Relaxed surfaces of MgNi2Si2 (I4/mmm)

Miller indices refer to the conventional cell with roughly a = 3.8 Å, c = 9.7 Å. A slab's termination, or an adsorbate's site, needn't be the most stable one. Unless it was free, the lattice is the bulk crystal's, which may come from another functional.

A (001) slab (4 Mg, 8 Ni and 8 Si atoms), relaxed in RPBE:
20
Lattice="5.5054 0 0 0 5.5054 0 0 0 23.9188" pbc="T T F"
Mg 0 0 7.696
Si 2.753 0 8.321
Si 0 2.753 8.321
Ni 1.391 1.391 9.588
Ni 4.115 1.391 9.588
Ni 1.391 4.115 9.588
Ni 4.115 4.115 9.588
Si 0 0 10.765
Si 2.753 2.753 10.806
Mg 2.753 0 11.959
Mg 0 2.753 11.959
Si 0 0 13.113
Si 2.753 2.753 13.154
Ni 1.362 1.362 14.331
Ni 4.143 1.362 14.331
Ni 1.362 4.143 14.331
Ni 4.143 4.143 14.331
Si 2.753 0 15.598
Si 0 2.753 15.598
Mg 2.753 2.753 16.222

A (001) slab with CO added as an adsorbate (1 C, 4 Mg, 8 Ni, 1 O and 8 Si atoms), relaxed in RPBE with the first 13 atoms held:
22
Lattice="5.5054 0 0 0 5.5054 0 0 0 23.9188" pbc="T T F"
Mg 0 0 6.446
Si 2.753 0 7.071
Si 0 2.753 7.071
Ni 1.391 1.391 8.338
Ni 4.115 1.391 8.338
Ni 1.391 4.115 8.338
Ni 4.115 4.115 8.338
Si 0 0 9.515
Si 2.753 2.753 9.556
Mg 2.753 0 10.709
Mg 0 2.753 10.709
Si 0 0 11.863
Si 2.753 2.753 11.904
Ni 1.338 1.389 13.092
Ni 4.159 1.383 13.09
Ni 1.338 4.117 13.092
Ni 4.159 4.122 13.09
Si 2.746 0 14.248
Si 5.497 2.753 14.422
Mg 2.751 2.753 14.957
C 5.498 2.753 16.244
O 0.006 2.753 17.426
